Relaxed structures: P4/mbm Ta3B2(111) on Cmc21 Bi2GeO5(110)

2 cells of Ta3B2(111) on 2 of Bi2GeO5(110), with [1-10] along [1-10]; the film is strained by −1.9% and −4.9% in the plane and +1.8% along its normal. The learned potential PET-MAD placed the film on the substrate, for up to three pairs of terminations. DFT then relaxed up to 6 Å on each side of the interface, with the rest of the substrate held and the rest of the film rigid, and the same atoms of each slab alone.

The interface (40 B, 32 Bi, 16 Ge, 80 O and 60 Ta atoms), relaxed in r2SCAN+rVV10:
228
Lattice="0 8.3015 0 -10.712 0 0 0 0 48" pbc="T T F"
Bi -5.737 4.072 6.954
Bi -0.381 4.072 6.954
O -7.236 5.552 7.328
O -1.88 5.552 7.328
O -6.925 2.497 7.537
O -1.569 2.497 7.537
O -10.011 3.326 8.565
O -4.655 3.326 8.565
Ge -7.722 6.582 8.641
Ge -2.366 6.582 8.641
O -7.523 8.277 8.635
O -2.167 8.277 8.635
Bi -5.618 1.25 8.758
Bi -0.262 1.25 8.758
O -9.46 6.256 8.946
O -4.104 6.256 8.946
Bi -8.236 3.513 10.03
Bi -2.881 3.513 10.03
O -6.805 5.916 10.039
O -1.449 5.916 10.039
Ge -10.435 6.038 10.438
Ge -5.079 6.038 10.438
O -6.565 1.88 10.556
O -1.209 1.88 10.556
O -9.26 1.786 10.753
O -3.904 1.786 10.753
O -9.917 4.546 11.131
O -4.561 4.546 11.131
O -10.255 7.396 11.488
O -4.899 7.396 11.488
Bi -8.047 0.076 11.621
Bi -2.691 0.076 11.621
Bi -5.362 2.529 12.299
Bi -0.006 2.529 12.299
O -7.582 3.69 12.333
O -2.226 3.69 12.333
O -6.573 0.833 13.192
O -1.217 0.833 13.192
O -9.251 0.799 13.29
O -3.895 0.799 13.29
O -7.582 6.559 13.337
O -2.226 6.559 13.337
Ge -7.868 4.867 13.571
Ge -2.512 4.867 13.571
Bi -10.695 7.514 13.979
Bi -5.339 7.514 13.979
O -9.58 4.69 14.076
O -4.224 4.69 14.076
O -6.902 4.366 15.004
O -1.546 4.366 15.004
Bi -8.017 1.542 15.101
Bi -2.661 1.542 15.101
Ge -10.546 4.189 15.509
Ge -5.19 4.189 15.509
O -10.26 2.497 15.742
O -4.904 2.497 15.742
O -6.573 8.257 15.79
O -1.217 8.257 15.79
O -9.251 8.222 15.888
O -3.895 8.222 15.888
O -10.26 5.366 16.747
O -4.904 5.366 16.747
Bi -8.017 6.513 16.84
Bi -2.661 6.513 16.84
Bi -10.695 0.732 17.416
Bi -5.339 0.732 17.416
O -7.582 1.878 17.509
O -2.226 1.878 17.509
O -6.573 7.324 18.368
O -1.217 7.324 18.368
O -7.582 4.748 18.513
O -2.226 4.748 18.513
O -9.251 7.289 18.466
O -3.895 7.289 18.466
Ge -7.868 3.056 18.747
Ge -2.512 3.056 18.747
Bi -10.695 5.703 19.155
Bi -5.339 5.703 19.155
O -9.58 2.879 19.252
O -4.224 2.879 19.252
O -6.902 2.554 20.18
O -1.546 2.554 20.18
Bi -8.017 8.032 20.277
Bi -2.661 8.032 20.277
Ge -10.546 2.378 20.685
Ge -5.19 2.378 20.685
O -10.26 0.685 20.918
O -4.904 0.685 20.918
O -6.573 6.446 20.965
O -1.217 6.446 20.965
O -9.251 6.411 21.064
O -3.895 6.411 21.064
O -10.281 3.516 21.977
O -4.923 3.529 21.956
Bi -8.004 4.769 21.993
Bi -2.677 4.812 22.056
O -7.392 0.148 22.52
O -2.308 0.027 22.603
Bi -0.028 7.23 22.633
Bi -5.294 7.303 22.598
O -7.463 2.953 23.546
O -9.277 5.433 23.648
O -3.935 5.53 23.617
O -1.226 5.467 23.591
O -6.649 5.597 23.599
Ge -7.763 1.269 23.788
O -2.122 2.724 23.773
Ge -2.412 1.024 24.018
O -9.447 0.879 24.129
Bi -0.068 3.821 24.153
Bi -5.302 4.016 24.193
O -4.013 0.661 24.741
O -1.24 0.184 25.082
O -6.737 0.692 25.151
Bi -7.975 6.271 25.394
Ge -10.33 0.942 25.797
Ge -5.222 1.122 25.95
O -4.982 2.781 26.421
O -6.056 5.806 26.435
O -9.887 7.501 26.411
Bi -2.083 6.574 26.49
Bi -8.328 3.474 26.832
O -0.763 4.913 26.918
O -5.261 0.191 27.437
Bi -1.964 2.508 27.35
O -3.982 5.235 27.713
O -9.735 1.082 27.985
Ta -5.928 5.702 28.328
Ta -4.446 3.319 28.414
O -7.832 6.551 28.399
Ta -9.713 7.41 28.431
B -6.723 3.465 28.749
B -1.429 7.341 28.732
Ta -0.517 5.127 28.897
Ta -5.893 1.1 29.132
Ta -0.567 1.227 29.348
Ta -3.238 0.538 29.356
Ta -8.56 1.912 29.379
Ta -8.546 4.788 29.448
Ta -3.186 5.902 29.424
B -4.948 7.32 30.069
B -10.268 3.303 30.19
Ta -1.982 3.279 30.366
Ta -7.346 7.42 30.351
B -4.225 2.336 30.612
B -9.531 0.009 30.673
B -4.151 4.15 30.693
B -9.584 6.491 30.705
Ta -6.348 3.334 31.048
Ta -0.999 7.378 31.077
B -3.459 7.403 31.234
B -8.797 3.296 31.291
Ta -5.176 0.593 31.979
Ta -7.829 1.221 32.003
Ta -2.485 1.18 31.984
Ta -10.511 1.791 32.031
Ta -10.534 4.739 32.03
Ta -2.499 5.336 32.044
Ta -5.174 5.94 31.99
Ta -7.863 5.364 32.054
B -1.523 3.26 32.795
B -6.875 7.432 32.778
Ta -3.954 3.255 32.949
Ta -9.307 7.439 32.962
B -0.793 0.021 33.338
B -6.136 2.372 33.323
B -6.133 4.176 33.346
B -0.779 6.522 33.356
Ta -8.322 3.27 33.746
Ta -2.978 7.425 33.736
B -0.037 3.276 33.92
B -5.393 7.415 33.899
Ta -7.111 0.598 34.685
Ta -9.79 1.195 34.684
Ta -4.433 1.197 34.684
Ta -1.755 1.793 34.684
Ta -1.755 4.749 34.685
Ta -9.789 5.347 34.684
Ta -4.434 5.345 34.684
Ta -7.111 5.944 34.684
B -3.465 3.27 35.45
B -8.821 7.421 35.45
Ta -5.897 3.271 35.63
Ta -0.541 7.422 35.63
B -2.722 0.03 36.019
B -8.082 2.361 36.019
B -8.078 4.181 36.019
B -2.725 6.512 36.019
Ta -10.268 3.271 36.404
Ta -4.912 7.422 36.404
B -1.989 3.272 36.56
B -7.345 7.422 36.56
Ta -9.053 0.598 37.356
Ta -6.377 1.201 37.354
Ta -1.022 1.19 37.354
Ta -3.696 1.792 37.356
Ta -3.697 4.749 37.356
Ta -6.378 5.341 37.354
Ta -1.021 5.351 37.354
Ta -9.052 5.942 37.356
B -5.433 3.271 38.115
B -0.077 7.422 38.115
Ta -7.868 3.269 38.257
Ta -2.512 7.42 38.257
B -4.651 0.048 38.698
B -10.007 2.343 38.699
B -10.007 4.198 38.698
B -4.651 6.494 38.699
Ta -1.54 3.271 38.938
Ta -6.896 7.422 38.938
B -3.998 3.271 39.223
B -9.354 7.421 39.223
Ta -0.344 0.616 40.019
Ta -5.698 1.777 40.018
Ta -5.7 4.767 40.019
Ta -0.342 5.928 40.018
Ta -8.318 1.069 40.21
Ta -2.965 1.325 40.206
Ta -2.962 5.22 40.21
Ta -8.321 5.476 40.206
B -7.467 3.272 40.58
B -2.111 7.423 40.58
Ta -9.835 3.271 40.819
Ta -4.479 7.422 40.819
B -1.173 2.452 41.152
B -1.17 4.095 41.152
B -6.529 6.603 41.152
B -6.526 8.245 41.152

The strained slab of P4/mbm Ta3B2(111) alone (40 B and 60 Ta atoms), relaxed in r2SCAN+rVV10:
100
Lattice="0 8.3015 0 -10.712 0 0 0 0 25.6" pbc="T T F"
Ta -4.535 3.258 6.49
Ta -9.89 7.409 6.49
B -6.875 3.258 6.627
B -1.519 7.409 6.627
Ta -5.988 1.101 7.162
Ta -0.632 1.265 7.162
Ta -0.632 5.252 7.162
Ta -5.988 5.415 7.162
Ta -3.276 0.562 7.336
Ta -8.631 1.804 7.336
Ta -8.632 4.713 7.336
Ta -3.275 5.955 7.336
B -10.355 3.259 8.076
B -4.999 7.409 8.076
Ta -2.085 3.259 8.29
Ta -7.441 7.409 8.29
B -9.661 0.034 8.579
B -4.305 2.332 8.579
B -4.305 4.185 8.579
B -9.661 6.483 8.579
Ta -6.443 3.258 9.02
Ta -1.087 7.409 9.02
B -8.88 3.258 9.186
B -3.524 7.409 9.186
Ta -5.246 0.581 9.947
Ta -7.924 1.181 9.941
Ta -2.568 1.185 9.941
Ta -10.602 1.785 9.947
Ta -10.602 4.732 9.947
Ta -7.924 5.336 9.941
Ta -2.568 5.332 9.941
Ta -5.246 5.936 9.947
B -1.594 3.259 10.722
B -6.95 7.409 10.722
Ta -4.028 3.259 10.887
Ta -9.384 7.409 10.887
B -0.86 0.012 11.282
B -6.215 2.354 11.282
B -6.216 4.163 11.282
B -0.859 6.504 11.282
Ta -8.401 3.258 11.675
Ta -3.045 7.409 11.675
B -0.112 3.259 11.854
B -5.468 7.409 11.854
Ta -7.186 0.586 12.619
Ta -9.866 1.182 12.618
Ta -4.508 1.184 12.617
Ta -1.83 1.78 12.618
Ta -1.83 4.736 12.619
Ta -9.864 5.335 12.617
Ta -4.51 5.333 12.618
Ta -7.186 5.931 12.618
B -3.54 3.257 13.383
B -8.896 7.408 13.383
Ta -5.972 3.258 13.563
Ta -0.616 7.409 13.563
B -2.797 0.017 13.953
B -8.157 2.349 13.953
B -8.153 4.168 13.953
B -2.801 6.499 13.953
Ta -10.343 3.258 14.338
Ta -4.987 7.409 14.338
B -2.064 3.259 14.494
B -7.42 7.41 14.494
Ta -9.128 0.586 15.29
Ta -6.453 1.188 15.288
Ta -1.097 1.177 15.288
Ta -3.772 1.779 15.29
Ta -3.772 4.737 15.29
Ta -6.453 5.328 15.288
Ta -1.097 5.339 15.288
Ta -9.128 5.93 15.29
B -5.508 3.258 16.049
B -0.152 7.409 16.049
Ta -7.944 3.256 16.191
Ta -2.588 7.407 16.191
B -4.726 0.035 16.632
B -10.082 2.331 16.633
B -10.082 4.186 16.632
B -4.726 6.481 16.633
Ta -1.615 3.258 16.871
Ta -6.971 7.409 16.871
B -4.073 3.258 17.157
B -9.429 7.409 17.157
Ta -0.42 0.604 17.953
Ta -5.774 1.765 17.952
Ta -5.776 4.755 17.953
Ta -0.417 5.915 17.952
Ta -8.393 1.057 18.144
Ta -3.04 1.312 18.14
Ta -3.037 5.208 18.144
Ta -8.396 5.463 18.14
B -7.543 3.26 18.514
B -2.187 7.41 18.514
Ta -9.91 3.258 18.753
Ta -4.554 7.409 18.753
B -1.248 2.439 19.086
B -1.245 4.082 19.086
B -6.604 6.59 19.086
B -6.601 8.233 19.086

The interface (40 B, 32 Bi, 16 Ge, 80 O and 60 Ta atoms), relaxed in r2SCAN+rVV10:
228
Lattice="0 8.3015 0 -10.712 0 0 0 0 48" pbc="T T F"
Bi -5.737 4.072 6.894
Bi -0.381 4.072 6.894
O -7.236 5.552 7.268
O -1.88 5.552 7.268
O -6.925 2.497 7.477
O -1.569 2.497 7.477
O -10.011 3.326 8.505
O -4.655 3.326 8.505
Ge -7.722 6.582 8.581
Ge -2.366 6.582 8.581
O -7.523 8.277 8.575
O -2.167 8.277 8.575
Bi -5.618 1.25 8.698
Bi -0.262 1.25 8.698
O -9.46 6.256 8.886
O -4.104 6.256 8.886
Bi -8.236 3.513 9.97
Bi -2.881 3.513 9.97
O -6.805 5.916 9.979
O -1.449 5.916 9.979
Ge -10.435 6.038 10.378
Ge -5.079 6.038 10.378
O -6.565 1.88 10.496
O -1.209 1.88 10.496
O -9.26 1.786 10.693
O -3.904 1.786 10.693
O -9.917 4.546 11.071
O -4.561 4.546 11.071
O -10.255 7.396 11.428
O -4.899 7.396 11.428
Bi -8.047 0.076 11.562
Bi -2.691 0.076 11.562
Bi -5.362 2.529 12.24
Bi -0.006 2.529 12.24
O -7.582 3.69 12.273
O -2.226 3.69 12.273
O -6.573 0.833 13.132
O -1.217 0.833 13.132
O -9.251 0.799 13.231
O -3.895 0.799 13.231
O -7.582 6.559 13.278
O -2.226 6.559 13.278
Ge -7.868 4.867 13.511
Ge -2.512 4.867 13.511
Bi -10.695 7.514 13.919
Bi -5.339 7.514 13.919
O -9.58 4.69 14.016
O -4.224 4.69 14.016
O -6.902 4.366 14.944
O -1.546 4.366 14.944
Bi -8.017 1.542 15.041
Bi -2.661 1.542 15.041
Ge -10.546 4.189 15.449
Ge -5.19 4.189 15.449
O -10.26 2.497 15.683
O -4.904 2.497 15.683
O -6.573 8.257 15.73
O -1.217 8.257 15.73
O -9.251 8.222 15.828
O -3.895 8.222 15.828
O -10.26 5.366 16.687
O -4.904 5.366 16.687
Bi -8.017 6.513 16.78
Bi -2.661 6.513 16.78
Bi -10.695 0.732 17.356
Bi -5.339 0.732 17.356
O -7.582 1.878 17.45
O -2.226 1.878 17.45
O -6.573 7.324 18.308
O -1.217 7.324 18.308
O -9.251 7.289 18.407
O -3.895 7.289 18.407
O -7.582 4.748 18.453
O -2.226 4.748 18.453
Ge -7.868 3.056 18.687
Ge -2.512 3.056 18.687
Bi -10.695 5.703 19.095
Bi -5.339 5.703 19.095
O -9.58 2.879 19.192
O -4.224 2.879 19.192
O -6.902 2.554 20.12
O -1.546 2.554 20.12
Bi -8.017 8.032 20.217
Bi -2.661 8.032 20.217
Ge -10.546 2.378 20.625
Ge -5.19 2.378 20.625
O -10.26 0.685 20.858
O -4.904 0.685 20.858
O -6.573 6.446 20.905
O -1.217 6.446 20.905
O -9.251 6.411 21.004
O -3.895 6.411 21.004
Bi -2.606 4.761 21.847
O -10.252 3.492 21.927
O -4.884 3.562 21.851
Bi -7.972 4.769 21.983
Bi -5.25 7.088 22.626
Bi -10.663 7.212 22.55
O -7.832 8.176 22.617
O -2.26 0.042 22.692
O -7.192 2.709 23.276
O -2.154 2.962 23.389
O -3.872 5.448 23.42
O -1.177 5.495 23.369
O -6.563 5.472 23.525
O -9.243 5.385 23.694
Ge -7.763 1.154 23.754
Ge -2.497 1.323 23.809
Bi -5.219 3.873 24.058
Bi -0.146 3.858 24.142
O -9.436 1.397 24.41
O -4.182 1.408 24.411
O -6.803 0.492 25.135
O -1.445 1.139 25.261
O -10.502 7.231 25.34
O -4.52 7.108 25.41
Ge -5.096 0.387 25.562
Ge -10.488 0.635 25.598
Bi -8.451 6.149 25.681
Bi -2.258 6.658 25.92
Bi -7.589 3.22 26.354
O -1.286 4.603 26.398
O -4.864 1.021 27.209
O -10.215 1.19 27.235
Bi -2.924 3.176 27.156
O -4.636 5.288 27.398
O -9.895 5.627 27.39
O -7.625 6.366 28.113
B -1.915 7.338 28.247
Ta -0.839 5.202 28.362
B -7.219 3.312 28.585
Ta -6.093 5.235 28.644
Ta -0.886 1.135 28.784
Ta -6.185 1.247 28.766
Ta -3.558 0.538 28.925
Ta -8.928 1.856 28.85
Ta -8.887 4.801 28.936
Ta -3.537 5.917 28.945
B -10.618 3.299 29.605
B -5.245 7.409 29.681
Ta -7.627 7.412 29.886
Ta -2.279 3.266 29.953
B -9.825 0.012 30.195
B -4.493 2.361 30.211
B -4.491 4.176 30.304
B -9.863 6.545 30.282
Ta -1.31 7.369 30.577
Ta -6.665 3.283 30.688
B -9.133 3.28 30.79
B -3.763 7.407 30.797
Ta -0.112 1.788 31.535
Ta -0.11 4.749 31.529
Ta -5.474 0.59 31.559
Ta -8.153 1.214 31.559
Ta -2.784 1.173 31.553
Ta -2.799 5.34 31.605
Ta -8.161 5.356 31.587
Ta -5.476 5.95 31.558
B -1.815 3.26 32.344
B -7.182 7.433 32.338
Ta -4.245 3.26 32.526
Ta -9.609 7.438 32.517
B -1.081 0.019 32.876
B -6.437 2.357 32.913
B -6.435 4.181 32.923
B -1.075 6.518 32.898
Ta -8.631 3.267 33.285
Ta -3.268 7.422 33.29
B -0.337 3.273 33.459
B -5.695 7.423 33.471
Ta -7.407 0.598 34.241
Ta -10.086 1.195 34.24
Ta -4.728 1.197 34.24
Ta -2.051 1.793 34.24
Ta -2.05 4.749 34.241
Ta -10.084 5.347 34.24
Ta -4.73 5.345 34.24
Ta -7.407 5.944 34.24
B -3.76 3.27 35.006
B -9.116 7.421 35.006
Ta -6.193 3.271 35.186
Ta -0.837 7.422 35.186
B -3.018 0.03 35.575
B -8.377 2.361 35.575
B -8.374 4.18 35.575
B -3.021 6.512 35.575
Ta -10.569 3.271 35.96
Ta -5.213 7.422 35.96
B -2.282 3.271 36.123
B -7.638 7.422 36.123
Ta -9.35 0.596 36.905
Ta -6.67 1.206 36.919
Ta -1.314 1.185 36.919
Ta -3.994 1.794 36.905
Ta -3.994 4.747 36.905
Ta -6.67 5.335 36.919
Ta -1.314 5.356 36.919
Ta -9.35 5.945 36.905
B -5.706 3.271 37.702
B -0.35 7.422 37.702
Ta -8.158 3.27 37.807
Ta -2.802 7.42 37.807
B -4.97 0.039 38.244
B -10.324 2.352 38.245
B -10.326 4.189 38.244
B -4.968 6.503 38.245
Ta -1.835 3.271 38.523
Ta -7.19 7.421 38.523
B -4.21 3.272 38.827
B -9.566 7.422 38.827
Ta -0.571 0.607 39.627
Ta -8.593 1.223 39.642
Ta -3.239 1.168 39.638
Ta -5.928 1.788 39.626
Ta -5.927 4.758 39.627
Ta -8.595 5.319 39.638
Ta -3.237 5.374 39.642
Ta -0.572 5.938 39.626
B -7.696 3.273 40.183
B -2.34 7.424 40.183
Ta -10.213 3.273 40.422
Ta -4.857 7.424 40.422
B -1.614 2.429 40.756
B -1.615 4.111 40.757
B -6.97 6.579 40.756
B -6.971 8.262 40.757
Ta -3.719 3.269 41.132
Ta -9.075 7.42 41.132

The strained slab of P4/mbm Ta3B2(111) alone (40 B and 60 Ta atoms), relaxed in r2SCAN+rVV10:
100
Lattice="0 8.3015 0 -10.712 0 0 0 0 25.92" pbc="T T F"
B -7.285 3.306 6.568
B -1.929 7.457 6.568
Ta -6.262 1.246 6.965
Ta -0.906 1.216 6.966
Ta -6.262 5.366 6.966
Ta -0.906 5.397 6.965
Ta -3.564 0.612 7.216
Ta -8.92 1.85 7.216
Ta -8.92 4.762 7.216
Ta -3.564 6.001 7.215
B -10.662 3.306 7.866
B -5.307 7.457 7.866
Ta -2.331 3.306 8.159
Ta -7.687 7.457 8.158
B -9.907 0.047 8.442
B -4.551 2.414 8.443
B -4.551 4.198 8.442
B -9.907 6.565 8.443
Ta -6.722 3.306 8.855
Ta -1.366 7.457 8.855
B -9.179 3.306 9.04
B -3.823 7.457 9.04
Ta -5.516 0.63 9.782
Ta -8.192 1.228 9.79
Ta -2.836 1.234 9.79
Ta -0.161 1.831 9.782
Ta -0.16 4.781 9.782
Ta -8.192 5.384 9.79
Ta -2.836 5.379 9.79
Ta -5.516 5.982 9.782
B -1.864 3.306 10.57
B -7.22 7.457 10.57
Ta -4.3 3.306 10.749
Ta -9.656 7.457 10.749
B -1.121 0.06 11.131
B -6.477 2.401 11.132
B -6.478 4.211 11.131
B -1.121 6.552 11.132
Ta -8.667 3.306 11.515
Ta -3.311 7.457 11.515
B -0.378 3.306 11.691
B -5.734 7.457 11.691
Ta -7.451 0.633 12.466
Ta -10.13 1.23 12.465
Ta -4.773 1.232 12.465
Ta -2.095 1.828 12.465
Ta -2.095 4.784 12.466
Ta -10.129 5.383 12.465
Ta -4.774 5.38 12.465
Ta -7.451 5.979 12.465
B -3.805 3.305 13.231
B -9.161 7.456 13.231
Ta -6.237 3.306 13.411
Ta -0.881 7.457 13.411
B -3.062 0.065 13.8
B -8.421 2.396 13.8
B -8.418 4.216 13.8
B -3.065 6.547 13.8
Ta -10.613 3.306 14.185
Ta -5.257 7.457 14.185
B -2.327 3.307 14.348
B -7.683 7.457 14.348
Ta -9.395 0.631 15.13
Ta -6.714 1.241 15.144
Ta -1.359 1.22 15.144
Ta -4.039 1.829 15.13
Ta -4.039 4.782 15.13
Ta -6.715 5.37 15.144
Ta -1.358 5.391 15.144
Ta -9.395 5.98 15.13
B -5.75 3.306 15.927
B -0.394 7.457 15.927
Ta -8.203 3.305 16.032
Ta -2.846 7.456 16.032
B -5.014 0.074 16.469
B -10.369 2.388 16.47
B -10.37 4.224 16.469
B -5.013 6.538 16.47
Ta -1.879 3.306 16.748
Ta -7.235 7.456 16.748
B -4.254 3.307 17.052
B -9.61 7.458 17.052
Ta -0.616 0.643 17.852
Ta -3.284 1.203 17.863
Ta -8.638 1.259 17.867
Ta -5.972 1.823 17.851
Ta -5.972 4.793 17.852
Ta -8.639 5.354 17.863
Ta -3.282 5.409 17.867
Ta -0.616 5.974 17.851
B -7.74 3.308 18.408
B -2.384 7.459 18.408
Ta -10.257 3.308 18.646
Ta -4.901 7.459 18.646
B -1.659 2.464 18.981
B -1.659 4.147 18.982
B -7.014 6.614 18.981
B -7.015 8.297 18.982
Ta -3.764 3.304 19.357
Ta -9.12 7.455 19.357

The interface (40 B, 32 Bi, 16 Ge, 80 O and 60 Ta atoms), relaxed in r2SCAN+rVV10:
228
Lattice="0 8.3015 0 -10.712 0 0 0 0 48" pbc="T T F"
Bi -5.737 4.072 6.886
Bi -0.381 4.072 6.886
O -7.236 5.552 7.26
O -1.88 5.552 7.26
O -6.925 2.497 7.469
O -1.569 2.497 7.469
O -10.011 3.326 8.497
O -4.655 3.326 8.497
Ge -7.722 6.582 8.573
Ge -2.366 6.582 8.573
O -7.523 8.277 8.567
O -2.167 8.277 8.567
Bi -5.618 1.25 8.69
Bi -0.262 1.25 8.69
O -9.46 6.256 8.878
O -4.104 6.256 8.878
Bi -8.236 3.513 9.962
Bi -2.881 3.513 9.962
O -6.805 5.916 9.972
O -1.449 5.916 9.972
Ge -10.435 6.038 10.37
Ge -5.079 6.038 10.37
O -6.565 1.88 10.488
O -1.209 1.88 10.488
O -9.26 1.786 10.685
O -3.904 1.786 10.685
O -9.917 4.546 11.063
O -4.561 4.546 11.063
O -10.255 7.396 11.421
O -4.899 7.396 11.421
Bi -8.047 0.076 11.554
Bi -2.691 0.076 11.554
Bi -5.362 2.529 12.232
Bi -0.006 2.529 12.232
O -7.582 3.69 12.266
O -2.226 3.69 12.266
O -6.573 0.833 13.124
O -1.217 0.833 13.124
O -9.251 0.799 13.223
O -3.895 0.799 13.223
O -7.582 6.559 13.27
O -2.226 6.559 13.27
Ge -7.868 4.867 13.503
Ge -2.512 4.867 13.503
Bi -10.695 7.514 13.911
Bi -5.339 7.514 13.911
O -9.58 4.69 14.008
O -4.224 4.69 14.008
O -6.902 4.366 14.936
O -1.546 4.366 14.936
Bi -8.017 1.542 15.033
Bi -2.661 1.542 15.033
Ge -10.546 4.189 15.442
Ge -5.19 4.189 15.442
O -10.26 2.497 15.675
O -4.904 2.497 15.675
O -6.573 8.257 15.722
O -1.217 8.257 15.722
O -9.251 8.222 15.82
O -3.895 8.222 15.82
O -10.26 5.366 16.679
O -4.904 5.366 16.679
Bi -8.017 6.513 16.773
Bi -2.661 6.513 16.773
Bi -10.695 0.732 17.348
Bi -5.339 0.732 17.348
O -7.582 1.878 17.442
O -2.226 1.878 17.442
O -6.573 7.324 18.3
O -1.217 7.324 18.3
O -7.582 4.748 18.446
O -2.226 4.748 18.446
O -9.251 7.289 18.399
O -3.895 7.289 18.399
Ge -7.868 3.056 18.679
Ge -2.512 3.056 18.679
Bi -10.695 5.703 19.087
Bi -5.339 5.703 19.087
O -9.58 2.879 19.184
O -4.224 2.879 19.184
O -6.902 2.554 20.112
O -1.546 2.554 20.112
Bi -8.017 8.032 20.209
Bi -2.661 8.032 20.209
Ge -10.546 2.378 20.617
Ge -5.19 2.378 20.617
O -10.26 0.685 20.851
O -4.904 0.685 20.851
O -6.573 6.446 20.898
O -1.217 6.446 20.898
O -9.251 6.411 20.996
O -3.895 6.411 20.996
O -10.275 3.535 21.875
O -4.891 3.559 21.852
Bi -2.664 4.757 21.911
Bi -8.029 4.767 21.964
Bi -10.544 7.234 22.577
Bi -5.332 7.184 22.564
O -7.898 8.268 22.573
O -2.024 8.21 22.876
O -2.018 2.854 23.323
O -6.515 5.481 23.392
O -1.159 5.542 23.429
O -7.347 2.663 23.64
O -9.251 5.391 23.593
O -3.806 5.527 23.641
Ge -7.83 1.015 23.937
Ge -2.384 1.26 23.9
Bi -0.012 3.804 24.129
Bi -5.433 3.853 24.172
O -4.081 0.965 24.251
O -9.41 1.13 24.802
O -6.726 0.057 24.993
Bi -2.24 6.374 25.174
O -1.412 1.264 25.45
O -0.074 7.104 25.668
Ge -5.166 0.89 25.788
O -1.527 4.477 25.752
Ge -10.606 0.487 25.968
O -6.582 4.633 25.972
Bi -7.802 6.348 26.003
O -4.652 7.589 26.486
Bi -3.032 3.329 26.843
Bi -7.502 2.731 26.933
O -10.185 1.001 27.665
O -4.668 1.337 28.115
O -10.162 5.221 28.05
O -4.955 5.414 28.095
B -7.326 6.806 28.348
B -7.003 0.075 28.405
B -1.656 2.372 28.533
Ta -4.894 7.471 28.45
B -1.76 4.035 28.646
Ta -10.317 3.228 28.654
B -7.887 3.268 29.14
B -2.502 7.373 29.07
Ta -8.775 0.999 29.42
Ta -3.422 5.251 29.427
Ta -8.76 5.424 29.462
Ta -0.742 0.523 29.576
Ta -3.362 1.229 29.553
Ta -6.086 1.789 29.601
Ta -6.094 4.743 29.62
Ta -0.743 5.905 29.568
B -9.738 7.376 30.442
B -4.387 3.271 30.47
Ta -7.275 7.399 30.639
Ta -1.962 3.232 30.721
B -5.08 0.005 30.939
B -10.424 2.29 30.891
B -10.443 4.142 30.919
B -5.094 6.478 30.937
Ta -8.299 3.229 31.359
Ta -2.936 7.372 31.38
B -5.855 3.244 31.542
B -0.496 7.378 31.511
Ta -9.483 0.558 32.281
Ta -1.443 1.144 32.298
Ta -6.806 1.166 32.303
Ta -4.138 1.769 32.312
Ta -4.14 4.719 32.306
Ta -6.814 5.313 32.307
Ta -1.442 5.316 32.304
Ta -9.484 5.918 32.298
B -2.423 3.24 33.096
B -7.781 7.392 33.068
Ta -10.703 3.234 33.228
Ta -5.355 7.391 33.238
B -8.515 2.328 33.63
B -8.516 4.141 33.63
B -3.16 6.483 33.635
B -3.16 8.293 33.634
Ta -6.333 3.237 34.03
Ta -0.977 7.388 34.03
B -3.901 3.241 34.211
B -9.257 7.392 34.211
Ta -7.548 0.565 34.974
Ta -10.226 1.164 34.973
Ta -4.868 1.162 34.973
Ta -2.192 1.76 34.973
Ta -2.192 4.716 34.974
Ta -10.224 5.312 34.973
Ta -4.87 5.314 34.973
Ta -7.548 5.911 34.973
B -0.482 3.237 35.739
B -5.838 7.388 35.739
Ta -8.756 3.238 35.916
Ta -3.4 7.388 35.916
B -6.57 2.328 36.302
B -6.57 4.148 36.302
B -1.214 6.479 36.302
B -1.214 8.299 36.302
Ta -4.388 3.238 36.693
Ta -9.743 7.389 36.693
B -1.956 3.238 36.861
B -7.312 7.389 36.861
Ta -5.598 0.564 37.64
Ta -8.273 1.16 37.647
Ta -2.917 1.164 37.647
Ta -0.243 1.76 37.641
Ta -0.242 4.715 37.64
Ta -8.273 5.314 37.647
Ta -2.917 5.311 37.647
Ta -5.599 5.911 37.641
B -9.226 3.237 38.388
B -3.87 7.388 38.388
Ta -6.788 3.237 38.549
Ta -1.432 7.387 38.549
B -10.011 0.013 38.986
B -4.658 2.312 38.985
B -4.655 4.164 38.986
B -10.014 6.463 38.985
Ta -2.443 3.237 39.285
Ta -7.8 7.388 39.285
B -10.699 3.238 39.514
B -5.343 7.389 39.514
Ta -3.616 0.549 40.252
Ta -8.971 1.777 40.251
Ta -8.973 4.7 40.252
Ta -3.615 5.928 40.251
Ta -6.315 1.087 40.472
Ta -0.96 1.243 40.475
Ta -0.959 5.238 40.472
Ta -6.316 5.394 40.475
B -7.199 3.239 40.964
B -1.843 7.39 40.964
Ta -4.829 3.238 41.078
Ta -10.185 7.389 41.078
